Relaxed structures: amorphous SiO2/HfO2 with an oxide layer of 75% Mo and 25% Ra

Each slab has the added oxide between SiO2 below and HfO2 above. Learned potentials melted, quenched and relaxed it. DFT then relaxed only its middle, for up to 12 steps.

A slab (Hf24Mo6O116Ra2Si24), relaxed in r2SCAN:
172
Lattice="10.5 0 0 0 10.5 0 0 0 31" pbc="T T F"
O 3.78 10.468 5.399
O 1.109 0.936 5.478
O 9.047 0.356 5.689
O 6.567 9.819 5.658
O 8.426 7.992 5.816
Si 2.573 0.771 6.159
Si 8.095 9.594 6.19
Si 10.237 1.318 6.313
O 10.096 2.97 6.323
O 6.473 6.124 6.315
Si 5.128 10.182 6.324
O 3.135 2.263 6.497
O 8.878 5.301 6.562
Si 7.968 6.648 6.672
O 5.051 3.951 6.843
O 5.435 1.147 7.005
O 4.681 8.892 7.209
Si 4.541 2.48 7.294
Si 9.962 4.317 7.286
Si 5.628 5.337 7.466
O 0.673 5.413 7.565
O 2.347 10.496 7.595
O 8.275 9.634 7.803
O 10.433 0.871 7.868
O 2.32 7.533 7.984
O 4.578 6.407 8.073
O 7.896 7.128 8.241
Si 3.906 7.888 8.222
O 10.276 7.886 8.447
Si 0.96 6.769 8.459
Si 1.273 0.52 8.699
O 9.624 3.639 8.732
O 6.603 4.826 8.664
Si 8.754 8.41 8.755
O 4.354 2.448 8.9
O 1.796 1.994 9.144
Si 3.015 2.868 9.736
O 2.782 4.473 9.661
O 4.027 8.577 9.664
O 1.089 10.031 9.932
O 1.267 6.519 10.012
Si 9.445 3.645 10.334
Si 6.681 4.696 10.341
O 8.662 8.664 10.314
O 7.843 3.55 10.609
O 9.709 5.153 10.807
Si 2.357 5.598 10.751
O 6.854 6.201 10.999
O 0.019 2.718 11.209
O 5.447 4.049 11.248
O 3.603 6.486 11.218
Si 3.823 8.099 11.192
O 2.84 2.632 11.33
Si 1.238 9.836 11.548
Si 9.189 8.368 11.825
O 2.513 8.854 11.802
O 5.266 8.307 11.877
Si 1.399 2.292 12.046
O 1.504 5.133 12.06
O 10.261 9.526 12.135
Si 10.437 5.586 12.162
Si 6.487 7.28 12.212
O 1.527 0.722 12.264
O 10.122 7.129 12.274
O 7.791 8.184 12.595
O 5.24 1.818 12.812
Si 5.241 3.457 12.759
O 3.873 4.119 13.437
O 9.813 4.798 13.444
O 6.069 6.483 13.524
O 1.509 2.867 13.566
O 8.046 1.422 13.8
O 6.368 3.747 13.908
Mo 6.423 1.216 14.199
O 2.121 7.142 14.265
O 6.215 10.02 14.276
Si 2.723 3.533 14.451
Hf 5.875 5.385 15.096
Mo 10.404 4.412 15.164
O 1.765 4.61 15.276
O 3.456 2.624 15.539
O 3.808 8.793 15.486
O 9.759 2.942 15.7
O 4.05 5.85 15.75
Mo 2.911 7.373 15.746
O 6.079 1.559 16.012
O 9.637 5.568 16.151
O 6.445 6.655 16.491
O 1.291 7.721 16.75
O 5.89 4.135 16.931
Ra 6.062 9.353 17.045
Hf 4.618 2.409 17.141
O 0.085 10.236 17.058
O 3.839 0.684 17.77
O 3.813 7.34 17.843
Mo 0.256 8.767 17.845
O 3.569 4.165 17.939
Hf 5.187 5.847 17.929
O 9.149 7.981 17.907
O 0.739 3.942 17.952
Ra 8.453 4.01 18.277
O 7.868 1.008 18.369
Mo 2.085 4.177 18.974
O 6.762 6.385 19.195
O 1.586 8.885 19.21
O 1.736 5.975 19.347
O 4.991 2.216 19.416
O 2.155 2.344 19.537
Hf 3.55 0.737 19.749
O 9.816 1.985 19.7
O 9.754 9.533 19.697
O 4.358 5.808 19.844
O 9.544 5.947 19.786
O 4.336 9.287 19.771
Mo 8.585 0.598 19.876
Hf 3.207 7.51 19.894
O 7.247 9.404 19.858
Hf 8.378 7.562 19.979
O 6.979 4.103 20.72
O 1.719 4.163 20.921
O 1.927 0.438 21.097
O 7.419 1.167 21.096
Hf 0.659 2.312 21.211
Hf 5.832 2.577 21.22
Hf 5.877 5.742 21.177
Hf 0.445 5.819 21.177
Hf 5.777 9.184 21.249
Hf 0.7 9.326 21.237
O 1.791 7.554 21.384
O 7.035 7.461 21.506
O 4.76 0.605 21.573
O 4.513 7.595 21.65
O 9.744 7.687 21.639
O 9.905 0.523 21.727
O 9.95 3.99 21.738
O 4.635 4.075 21.782
O 0.516 2.32 23.336
O 5.769 2.32 23.342
O 0.52 5.816 23.334
O 5.769 5.821 23.343
O 0.518 9.317 23.336
O 5.772 9.317 23.34
O 3.244 2.322 23.538
O 8.49 2.321 23.53
O 3.242 5.823 23.537
O 8.492 5.823 23.529
O 3.241 9.324 23.538
O 8.493 9.321 23.53
Hf 4.358 0.573 23.829
Hf 9.607 0.573 23.818
Hf 4.358 4.074 23.827
Hf 9.606 4.072 23.816
Hf 4.356 7.574 23.828
Hf 9.608 7.572 23.817
Hf 1.77 2.321 24.922
Hf 7.024 2.319 24.924
Hf 1.77 5.819 24.923
Hf 7.025 5.822 24.924
Hf 1.768 9.32 24.924
Hf 7.026 9.318 24.924
O 0.477 0.571 25.291
O 5.731 0.571 25.299
O 8.173 0.57 25.346
O 0.477 4.072 25.29
O 5.73 4.074 25.299
O 8.171 4.072 25.343
O 0.476 7.572 25.291
O 5.73 7.576 25.298
O 8.173 7.57 25.347
O 2.917 0.572 25.353
O 2.918 4.072 25.35
O 2.916 7.572 25.351

A slab (Hf24Mo6O116Ra2Si24), relaxed in r2SCAN:
172
Lattice="10.5 0 0 0 10.5 0 0 0 31" pbc="T T F"
O 0.8 4.905 5.447
O 2.121 7.28 5.431
O 3.674 9.359 5.737
O 4.831 1.484 5.841
O 0.813 2.128 5.793
O 10.127 7.461 5.802
O 3.021 3.514 5.908
Si 0.868 6.426 6.015
O 6.137 9.443 6.072
Si 1.425 3.586 6.196
O 0.05 10.174 6.205
Si 4.831 10.38 6.315
Si 3.241 7.932 6.403
Si 4.372 2.923 6.597
O 5.405 4.219 6.581
O 4.287 6.705 6.588
O 6.742 6.724 6.824
Si 9.913 8.779 6.756
Si 0.687 0.964 6.943
O 8.355 8.876 6.986
Si 6.857 8.357 7.068
Si 5.452 5.758 7.194
O 7.492 2.229 7.308
O 1.055 6.288 7.634
O 2.126 0.716 7.685
O 1.073 3.748 7.771
O 2.691 8.242 7.921
O 4.603 10.493 7.907
O 4.023 2.496 8.14
O 10.264 1.556 8.166
O 0.096 8.623 8.218
Si 3.498 0.993 8.538
Si 1.317 7.613 8.524
O 6.269 8.581 8.554
O 5.309 5.519 8.801
Mo 7.84 2.087 8.94
Si 0.381 2.865 8.925
O 8.398 5.889 9.18
O 7.496 0.335 9.429
O 9.377 3.378 9.496
O 6.65 2.962 9.724
Si 6.952 9.322 9.823
O 3.285 0.495 10.011
O 1.59 7.469 10.064
O 1.274 2.588 10.231
Si 9.159 5.013 10.171
Si 4.929 5.787 10.346
O 8.269 8.577 10.36
O 0.262 5.277 10.464
O 4.446 7.328 10.537
O 3.714 4.858 10.958
O 5.918 9.406 11.07
Si 0.825 6.621 11.178
Si 2.611 0.028 11.391
O 6.153 5.558 11.359
O 1.045 10.091 11.353
O 8.585 4.802 11.697
Si 4.753 8.44 11.662
Si 8.817 8.294 11.849
Si 1.421 2.421 11.884
O 10.191 7.487 11.857
O 3.479 9.351 12.02
O 2.644 1.411 12.235
Si 2.877 5.042 12.349
O 1.917 6.332 12.299
O 0.062 1.689 12.428
Si 7.399 5.69 12.352
O 9.166 9.748 12.511
Si 0.092 0.041 12.648
O 1.872 3.795 12.569
O 7.801 7.262 12.602
O 5.104 7.708 13.066
O 3.81 5.436 13.615
O 7.047 5.004 13.798
O 0.894 10.088 13.972
Si 4.284 6.887 14.211
O 9.078 1.03 14.576
O 3.245 7.88 14.914
O 6.373 0.493 15.001
O 0.705 7.094 15.027
O 5.4 6.45 15.346
Hf 1.53 8.988 15.445
Mo 6.311 4.755 15.511
Mo 7.763 1.311 15.606
O 4.995 3.74 15.608
O 7.612 3.128 15.754
O 1.098 4.411 15.895
Mo 0.793 6.006 16.423
O 1.565 1.63 16.707
Ra 5.254 9.151 16.743
O 2.746 9.841 16.727
O 0.075 9.055 16.848
O 6.915 5.243 17.118
O 8.268 0.571 17.242
O 9.685 5.896 17.155
O 2.152 6.494 17.543
O 7.612 8.147 17.55
O 4.332 1.262 17.665
Ra 10.044 2.949 17.74
Mo 2.655 0.934 17.877
Hf 9.109 9.295 18.072
Hf 7.927 6.346 18.52
O 4.789 4.888 19.091
O 2.124 2.24 19.214
Hf 3.419 6.327 19.196
O 4.742 7.836 19.155
O 2.271 10.133 19.235
O 8.88 4.774 19.321
O 9.383 7.589 19.272
O 9.189 10.008 20.041
O 2.198 4.913 20.182
O 5.802 2.461 20.267
O 6.892 6.415 20.286
O 5.751 10.149 20.269
O 9.345 2.428 20.401
O 2.121 7.569 20.479
Hf 5.507 4.638 20.875
Hf 5.547 7.972 21.003
Hf 2.265 2.632 21.145
Hf 9.205 4.307 21.145
Hf 2.226 9.711 21.105
Hf 9.242 8.008 21.202
Mo 5.654 1.07 21.286
O 4.354 6.277 21.288
O 0.988 0.953 21.436
O 10.21 6.185 21.445
Hf 9.421 0.863 21.478
O 3.712 1.016 21.474
Hf 1.71 6.055 21.658
O 3.92 3.69 21.831
O 7.357 4.088 21.823
O 7.426 8.605 21.807
O 0.628 3.793 21.867
O 3.954 8.94 21.869
O 0.352 8.994 21.863
O 7.348 0.923 21.958
O 2.172 2.293 23.439
O 5.669 2.295 23.441
O 9.171 2.289 23.443
O 2.171 7.541 23.455
O 5.67 7.543 23.455
O 9.171 7.539 23.454
O 2.171 4.819 23.64
O 5.677 4.819 23.645
O 9.174 4.817 23.641
O 2.172 10.067 23.642
O 5.674 10.067 23.645
O 9.172 10.062 23.647
Hf 0.422 3.705 23.925
Hf 3.923 3.707 23.925
Hf 7.424 3.705 23.928
Hf 0.423 8.953 23.939
Hf 3.922 8.954 23.939
Hf 7.421 8.953 23.941
Hf 2.173 1.044 25.024
Hf 5.673 1.043 25.026
Hf 9.173 1.039 25.027
Hf 2.173 6.286 25.034
Hf 5.674 6.288 25.036
Hf 9.174 6.285 25.034
O 0.425 2.334 25.396
O 3.919 2.335 25.396
O 7.418 2.332 25.398
O 0.423 7.58 25.41
O 3.921 7.581 25.41
O 7.418 7.579 25.412
O 0.422 5.139 25.456
O 3.922 5.14 25.454
O 7.428 5.139 25.459
O 0.423 10.395 25.457
O 3.923 10.396 25.455
O 7.423 10.394 25.46

A slab (Hf24Mo6O116Ra2Si24), relaxed in r2SCAN:
172
Lattice="10.5 0 0 0 10.5 0 0 0 31" pbc="T T F"
O 8.537 1.519 5.443
O 7.318 6.586 5.545
O 7.627 9.33 5.479
O 8.149 4.062 5.718
O 9.685 7.836 5.675
O 0.241 3.421 5.785
O 1.026 5.926 5.949
Si 9.214 2.897 6.102
O 5.529 4.662 6.09
Si 8.112 7.9 6.109
Si 7.677 0.293 6.173
O 2.837 4.144 6.337
Si 7.079 5.138 6.279
Si 0.442 7.311 6.527
O 6.146 0.677 6.607
Si 1.261 4.443 6.587
O 1.574 8.473 6.793
Si 4.309 4.074 7.015
O 4.557 2.524 7.328
O 8.451 0.153 7.591
O 9.367 2.627 7.7
O 7.882 7.853 7.73
Si 5.653 1.527 7.926
O 7.405 5.312 7.871
O 10.353 6.924 7.978
O 3.285 7.091 8.091
O 0.984 4.418 8.206
Si 2.449 8.462 8.177
O 4.376 4.827 8.45
Si 8.473 1.536 8.46
O 7.002 2.208 8.529
O 3.362 9.729 8.525
Si 7.291 6.694 8.719
O 5.745 7.101 8.867
Si 4.351 6.326 9.026
O 5.189 0.697 9.219
Si 0.146 7.533 9.474
O 1.494 8.405 9.46
Si 3.771 0.193 9.781
Si 0.705 4.644 9.762
O 8.918 0.85 9.9
O 9.61 8.645 10.013
O 2.894 1.531 10.094
O 8.038 6.409 10.105
O 9.895 3.865 10.295
O 0.472 6.172 10.282
O 3.724 6.157 10.527
O 1.897 3.955 10.564
Si 9.032 9.958 10.761
Si 2.749 2.744 11.181
O 5.942 5.4 11.247
O 3.864 9.872 11.162
O 7.619 9.387 11.344
O 4.138 3.549 11.495
Si 7.459 5.75 11.479
Si 4.409 5.152 11.616
Si 9.559 3.862 11.873
O 8.043 4.351 11.946
O 9.889 10.325 12.101
O 5.549 8.151 12.215
O 9.704 2.402 12.425
O 2.057 2.168 12.518
Si 7.121 8.368 12.508
Si 4.517 9.37 12.55
O 7.791 6.893 12.582
O 10.387 4.897 12.873
O 5.485 0.074 13.143
Si 9.592 1.004 13.174
O 4.136 5.599 13.152
O 3.417 8.723 13.536
O 8.073 0.958 13.747
O 7.338 9.002 13.99
Si 6.792 0.049 14.128
O 0.252 1.047 14.312
O 3.179 0.696 14.402
Mo 1.972 1.835 14.445
O 2.643 3.698 14.403
O 2.054 6.517 14.614
O 8.264 4.607 14.715
Mo 9.877 5.166 14.681
Mo 3.793 5.015 14.899
O 1.104 9.05 15.029
Mo 2.522 8.146 15.139
O 5.202 4.145 15.247
O 9.739 6.691 15.509
O 6.324 0.409 15.623
O 0.175 3.985 15.74
O 4.383 6.587 15.815
O 4.156 9.3 15.963
O 1.987 2.107 16.231
Ra 6.998 6.048 16.674
O 2.826 4.788 16.837
Mo 5.565 9.771 16.944
O 2.233 7.793 17.004
O 7.025 8.785 17.056
Hf 1.29 3.643 17.452
Hf 3.598 6.497 17.797
O 10.42 1.795 17.921
Ra 10.289 8.242 18.006
O 4.796 8.18 18.144
O 5.323 0.522 18.188
O 0.339 5.272 18.173
O 5.159 5.32 18.361
O 1.034 10.382 19.418
O 1.189 3.142 19.498
Mo 10.446 1.303 19.596
O 8.96 0.197 19.674
O 8.834 6.315 19.698
O 3.202 6.728 19.781
O 6.293 3.011 19.865
O 3.814 3.06 19.894
O 9.121 3.051 19.913
Hf 10.159 4.755 20.006
O 3.627 10.167 20.002
Hf 4.825 8.417 20.12
Hf 5.084 1.294 20.224
Hf 5.173 4.705 20.243
O 6.251 9.762 20.356
O 6.025 6.85 20.488
O 1.263 5.013 21.22
O 1.216 8.346 21.179
O 1.169 1.452 21.255
Hf 2.418 3.153 21.288
Hf 2.186 10.123 21.336
Hf 7.72 3.026 21.403
Hf 7.795 6.508 21.391
Hf 7.898 10.264 21.414
O 6.565 1.338 21.631
O 6.672 4.764 21.619
Hf 2.264 6.739 21.583
O 3.695 1.423 21.823
O 3.743 4.884 21.792
O 9.108 4.877 21.846
O 8.546 8.381 21.822
O 9.063 1.391 21.892
O 3.702 8.337 21.863
O 5.492 3.13 23.447
O 5.49 6.634 23.449
O 5.49 10.141 23.445
O 0.245 3.125 23.468
O 0.243 6.63 23.47
O 0.244 10.132 23.469
O 2.961 6.634 23.647
O 2.961 10.133 23.649
O 2.963 3.132 23.651
O 8.217 3.127 23.655
O 8.218 6.631 23.657
O 8.217 10.13 23.653
Hf 4.08 1.383 23.93
Hf 9.335 1.379 23.95
Hf 4.079 4.884 23.93
Hf 4.078 8.385 23.928
Hf 9.332 4.879 23.952
Hf 9.333 8.382 23.952
Hf 1.499 3.13 25.049
Hf 6.74 3.128 25.036
Hf 1.5 6.631 25.05
Hf 6.741 6.632 25.037
Hf 6.741 10.132 25.034
Hf 1.499 10.131 25.05
O 0.204 1.383 25.427
O 5.448 1.388 25.406
O 0.203 4.881 25.426
O 5.447 4.885 25.404
O 0.204 8.383 25.427
O 5.448 8.39 25.399
O 2.649 1.38 25.467
O 7.89 1.378 25.468
O 2.647 4.883 25.465
O 7.887 4.878 25.468
O 2.648 8.381 25.466
O 7.888 8.382 25.47

A slab (Hf24Mo6O116Ra2Si24), relaxed in r2SCAN:
172
Lattice="10.5 0 0 0 10.5 0 0 0 31" pbc="T T F"
O 0.289 7.352 5.412
O 8.168 8.371 5.411
O 5.524 9.154 5.542
O 7.539 0.433 5.571
O 8.546 5.795 5.62
O 2.95 8.216 5.617
O 7.878 3.098 5.946
Si 9.219 7.242 5.945
Si 7.068 9.426 6.012
O 3.415 0.221 6.273
O 9.895 1.526 6.339
O 10.325 4.081 6.317
Si 1.636 7.568 6.339
Si 4.06 9.236 6.272
Si 8.265 1.59 6.448
Si 8.732 4.411 6.439
O 1.94 2.366 6.466
Si 0.412 2.685 6.882
O 2.099 6.208 7.111
Si 2.875 1.327 7.317
O 1.203 8.597 7.528
O 9.375 7.399 7.563
O 7.112 9.356 7.644
O 4.313 8.902 7.823
O 7.849 1.303 8.026
O 4.19 2.051 7.962
O 8.316 4.594 7.983
Si 10.303 8.498 8.326
O 9.588 9.929 8.276
O 1.874 0.763 8.507
O 0.317 2.795 8.511
O 5.764 4.244 8.512
O 3.12 4.274 8.537
Si 2.657 5.803 8.586
Si 8.041 10.284 8.612
Si 4.426 3.384 8.865
O 3.954 6.67 9.042
Si 7.222 4.533 9.155
Si 4.081 8.272 9.277
Si 1.031 1.716 9.539
O 1.515 5.982 9.723
O 10.466 8.112 9.875
O 7.456 5.932 9.966
O 2.784 8.842 10.122
O 7.744 9.957 10.139
O 7.436 3.361 10.25
O 5.351 8.645 10.205
O 4.567 3.012 10.422
O 10.401 1.105 10.533
O 2.192 2.171 10.576
Si 0.635 6.9 10.716
O 4.433 0.476 11.033
Si 3.678 1.909 11.193
O 9.916 6.002 11.274
Si 8.291 6.16 11.347
Si 5.075 9.557 11.529
Si 7.863 9.305 11.635
O 8.003 7.697 11.779
Si 2.487 8.876 11.764
Si 7.514 3.359 11.866
O 1.505 7.566 11.938
Si 9.714 1.054 12.002
O 8.598 2.203 12.147
O 7.859 4.905 12.314
O 6.457 9.738 12.331
O 9.121 10.076 12.283
O 3.992 8.718 12.417
O 1.963 10.23 12.448
O 6.151 2.917 12.642
O 3.554 2.19 12.775
O 0.193 1.398 13.276
Hf 2.382 1.024 14.03
Mo 5.116 3.058 14.232
O 4.148 4.458 14.303
O 9.211 3.262 14.67
Si 10.371 2.144 14.75
O 1.418 2.667 14.887
O 4.246 1.724 15.049
O 8.165 9.053 15.039
O 8.059 5.917 15.162
O 6.527 3.422 15.264
O 2.606 10.085 15.375
O 10.168 0.985 15.824
Mo 8.219 4.408 15.925
Ra 1.722 5.359 15.872
O 9.881 7.468 16.527
Mo 8.356 8.27 16.518
O 9.78 4.539 16.851
O 4.288 6.057 17.02
O 6.728 7.329 17.04
O 3.118 3.591 17.191
Hf 2.648 9.991 17.302
O 7.365 4.581 17.525
O 1.937 1.3 17.599
O 8.582 2.11 17.707
Hf 10.295 1.11 17.831
O 8.304 9.499 17.839
O 0.678 9.634 17.84
Mo 5.296 6.947 18.063
O 4.234 0.493 18.156
O 4.152 8.441 18.154
Mo 3.669 2.364 18.259
O 1.671 7.396 18.517
O 5.282 2.871 18.552
O 0.259 2.922 18.81
Hf 8.826 3.724 18.753
O 5.669 5.855 19.461
Mo 0.892 8.578 19.455
O 6.262 8.253 19.634
O 9.705 0.279 19.708
O 9.65 8.034 19.697
O 9.889 5.247 19.815
O 2.388 9.932 19.793
O 6.343 0.245 19.9
O 2.593 5.3 19.88
Hf 4.709 9.663 19.902
O 2.947 2.512 19.974
Hf 7.937 9.548 20.043
Hf 1.097 4.109 20.253
O 8.516 2.848 20.555
O 1.244 7.875 21.14
O 4.291 7.928 21.134
Ra 5.926 2.721 21.168
Hf 2.354 0.995 21.344
Hf 9.474 6.561 21.331
Hf 6.136 6.827 21.305
Hf 9.63 1.412 21.397
Hf 2.842 6.523 21.4
O 0.917 2.554 21.524
O 7.9 7.944 21.452
O 4.202 0.247 21.659
O 8.125 0.132 21.823
O 7.798 5.459 21.76
O 0.759 0.028 21.898
O 0.87 5.412 21.886
O 4.523 5.42 21.905
O 2.627 1.347 23.496
O 6.124 1.344 23.495
O 9.627 1.342 23.495
O 2.62 6.595 23.491
O 6.127 6.593 23.493
O 9.629 6.592 23.493
O 2.625 4.069 23.686
O 6.127 4.067 23.686
O 9.626 4.064 23.682
O 2.627 9.321 23.687
O 6.126 9.317 23.685
O 9.627 9.316 23.684
Hf 0.875 5.186 23.975
Hf 4.376 5.185 23.974
Hf 7.878 5.184 23.975
Hf 0.877 10.437 23.978
Hf 4.377 10.438 23.979
Hf 7.877 10.435 23.977
Hf 2.626 2.601 25.079
Hf 6.126 2.599 25.078
Hf 9.626 2.6 25.077
Hf 2.625 7.849 25.075
Hf 6.126 7.85 25.075
Hf 9.626 7.849 25.076
O 7.876 1.308 25.447
O 0.876 6.558 25.449
O 4.372 6.559 25.442
O 7.878 6.558 25.445
O 0.876 1.309 25.45
O 4.377 1.31 25.451
O 0.874 3.751 25.504
O 4.375 3.751 25.504
O 7.878 3.75 25.505
O 0.875 9 25.505
O 4.377 9 25.504
O 7.875 8.999 25.504

A slab (Hf24Mo6O116Ra2Si24), relaxed in r2SCAN:
172
Lattice="10.5 0 0 0 10.5 0 0 0 31" pbc="T T F"
O 8.62 4.161 5.427
O 5.714 4.137 5.619
O 0.747 5.16 5.585
O 2.702 7.331 5.712
O 5.277 7.773 5.898
O 3.892 2.138 6.047
O 7.341 6.293 6.036
Si 7.195 4.681 6.097
Si 10.064 4.243 6.246
O 3.81 9.864 6.224
O 3.202 4.806 6.335
Si 2.022 5.938 6.301
Si 4.367 3.67 6.469
Si 3.845 8.242 6.466
O 0.061 2.708 6.595
O 7.486 8.92 6.684
Si 6.628 7.547 6.752
O 9.301 0.423 6.865
Si 3.911 0.792 7.005
Si 8.727 9.537 7.516
O 7.202 4.192 7.635
O 9.757 8.275 7.598
Si 9.943 1.676 7.72
O 9.688 4.899 7.698
O 1.394 6.51 7.684
O 2.667 0.768 8.015
O 5.21 1.019 8.001
O 4.679 3.568 8.059
O 3.847 7.892 8.07
O 6.277 7.185 8.319
Si 0.535 7.675 8.405
Si 8.517 4.153 8.555
O 1.433 8.998 8.648
O 8.979 2.593 8.671
O 0.371 0.977 8.851
Si 5.148 2.332 8.987
O 8.257 10.079 8.966
Si 1.675 0.043 9.052
Si 4.896 7.31 9.177
O 6.549 2.572 9.767
O 0.011 7.107 9.829
O 8.257 4.999 9.859
O 4.269 5.966 9.871
O 4.048 2.25 10.17
O 5.038 8.383 10.371
O 2.27 0.097 10.529
Si 8.393 9.96 10.6
O 1.838 5.778 11.113
O 7.822 8.518 11.086
O 9.907 9.968 11.232
O 7.639 0.738 11.295
Si 7.027 2.242 11.293
Si 3.441 5.713 11.267
Si 0.424 6.543 11.289
Si 8.375 4.945 11.455
Si 4.165 2.681 11.73
O 8.038 3.399 11.84
O 9.866 5.44 11.841
O 3.851 4.27 11.895
Si 4.652 8.322 11.949
O 7.307 6.033 12.014
Si 2.725 0.194 12.067
O 5.686 2.336 12.22
O 3.789 6.974 12.238
O 0.449 7.8 12.33
O 3.976 9.716 12.329
Si 7.416 7.619 12.391
O 3.121 1.709 12.498
Si 0.117 9.372 12.575
O 5.967 8.171 12.847
O 1.511 10.105 12.929
O 0.09 1.857 13.218
O 8.381 7.826 13.632
O 9.79 9.86 13.952
O 8.399 2.2 14.623
Mo 10.029 1.224 14.682
O 6.556 10.492 15.18
Hf 8.168 8.96 15.27
O 5.423 2.626 15.409
O 3.867 10.115 15.47
Mo 6.878 1.731 15.634
O 6.289 8.034 15.687
O 0.706 1.684 15.841
O 7.637 4.256 16.048
O 8.996 0.15 16.257
Mo 4.989 9.146 16.349
O 10.462 4.988 16.564
O 8.882 7.819 16.601
Ra 5.149 5.353 16.758
O 1.91 6.733 16.813
O 2.58 4.063 17.018
Mo 8.904 4.475 17.231
O 3.979 7.935 17.155
O 7.121 1.72 17.326
Ra 3.096 1.491 17.617
Mo 1.621 5.287 17.811
O 5.473 10.055 17.804
O 9.269 2.902 17.915
Hf 9.129 0.848 18.33
O 8.228 5.687 18.343
Hf 9.005 7.697 18.563
Hf 2.276 8.048 18.6
O 5.156 3.241 18.707
O 0.386 6.889 18.689
O 1.875 9.916 18.692
O 9.801 9.515 18.866
O 2.813 5.933 19.07
O 7.302 8.601 19.348
O 0.663 4.498 19.361
O 5.441 5.676 19.443
O 0.178 1.394 19.595
O 7.727 0.838 19.656
O 3.969 8.19 19.772
O 4.295 0.636 19.913
Hf 5.466 9.511 19.9
O 7.657 3.586 20.133
Mo 5.959 3.975 20.096
O 1.388 8.13 20.536
Hf 0.686 10.021 20.529
Hf 0.615 6.195 20.743
O 9.204 7.161 20.676
O 2.338 2.796 20.956
Hf 0.339 3.074 21.033
Hf 4.321 6.521 21.022
O 5.628 2.487 21.289
Hf 7.849 8.385 21.338
Hf 7.556 1.623 21.439
O 5.871 7.785 21.353
Hf 3.713 1.599 21.502
O 9.925 4.803 21.615
O 2.433 5.715 21.636
O 9.329 9.835 21.616
O 6.311 10.31 21.636
O 2.293 0.105 21.686
O 5.549 4.991 21.698
O 9.41 2.009 21.808
O 0.646 3.469 23.305
O 4.144 3.474 23.303
O 7.653 3.469 23.305
O 0.649 8.718 23.313
O 4.148 8.722 23.31
O 7.657 8.717 23.314
O 0.645 0.746 23.508
O 4.146 0.748 23.502
O 7.649 0.744 23.507
O 0.647 5.996 23.506
O 4.149 6 23.498
O 7.649 5.997 23.502
Hf 2.398 4.886 23.786
Hf 5.898 4.887 23.786
Hf 9.398 4.884 23.791
Hf 2.395 10.134 23.795
Hf 5.896 10.135 23.794
Hf 9.398 10.132 23.799
Hf 0.645 2.223 24.893
Hf 4.145 2.224 24.887
Hf 7.647 2.221 24.891
Hf 0.649 7.469 24.897
Hf 4.15 7.47 24.892
Hf 7.651 7.468 24.896
O 2.397 1.078 25.317
O 5.894 1.077 25.315
O 9.395 1.075 25.321
O 2.395 3.519 25.261
O 5.894 3.517 25.257
O 9.396 3.517 25.266
O 2.402 6.323 25.314
O 5.899 6.324 25.314
O 9.398 6.322 25.319
O 2.397 8.766 25.269
O 5.9 8.766 25.266
O 9.401 8.764 25.276
